Crystal record: Cs2ZnGeSe4 (P4/nbm)

Cs2ZnGeSe4 was derived from Rb2ZnGeSe4 (I-42m; itself a constructed crystal) by rearranging the Zn and Ge atoms into a pattern of space group P4/nbm, then replacing Rb by Cs.

HSE06: hybrid DFT (VASP), gave the structure
r2SCAN: meta-GGA DFT (VASP), relaxed for itself
SevenNet-0: machine-learned potential, relaxed for itself
B3LYP: hybrid DFT (VASP), at the HSE06 geometry

Computing times, on virtual CPUs of a shared Intel Xeon server
Method | k-points | One run
HSE06 (VASP) | 3×2×2 | 6.4 min on 16 CPUs
r2SCAN (VASP) | 4×3×3 | 6.9 min on 4 CPUs
B3LYP (VASP) | 2×2×2 | 3.2 min on 16 CPUs
SevenNet-0 | n/a | under 1 s on 1 CPU
One run is the wall time to compute the 16-atom cell from scratch, at fixed geometry with those k-points, plus any analysis of its bands, orbitals and charges, which differs between methods. Semilocal runs correct the energies, forces and stresses of HSE06 (VASP) for a coarse k-mesh, and a single run's time leaves them out.

B3LYP is a global hybrid with parameters that were fitted to molecules. The HSE06 k-mesh is coarse, which can put its gap about 0.05 eV off.

Property | Method and value
Band gap (eV) | HSE06 gives 2.34, r2SCAN gives 1.62, B3LYP gives 2.65
Formation energy (eV/atom) | HSE06 gives −0.900, r2SCAN gives −0.941, SevenNet-0 gives −0.829
Volume per atom (Å³) | HSE06 gives 32.08, r2SCAN gives 31.64, SevenNet-0 gives 32.79
Bulk modulus (GPa) | SevenNet-0 gives 19
Harmonic-mean electron mass (m_e) | r2SCAN gives 0.551
Harmonic-mean hole mass (m_e) | r2SCAN gives 0.75

In HSE06 the gap is indirect; the valence edge is mainly Se p.

At 0 K, SevenNet-0 finds no imaginary vibration in a supercell of 32 atoms.

The crystal is tetragonal, P4/nbm (No. 125, origin choice 1), with a = 8.670 Å, c = 6.828 Å. Its sites are Zn 2c (0, 1/2, 0); Ge 2d (0, 1/2, 1/2); Se 8m (0.145, 0.355, 0.265); Cs 2a (0, 0, 0), 2b (0, 0, 1/2). Zn has 4 Se at 2.54 Å; Ge has 4 Se at 2.39 Å.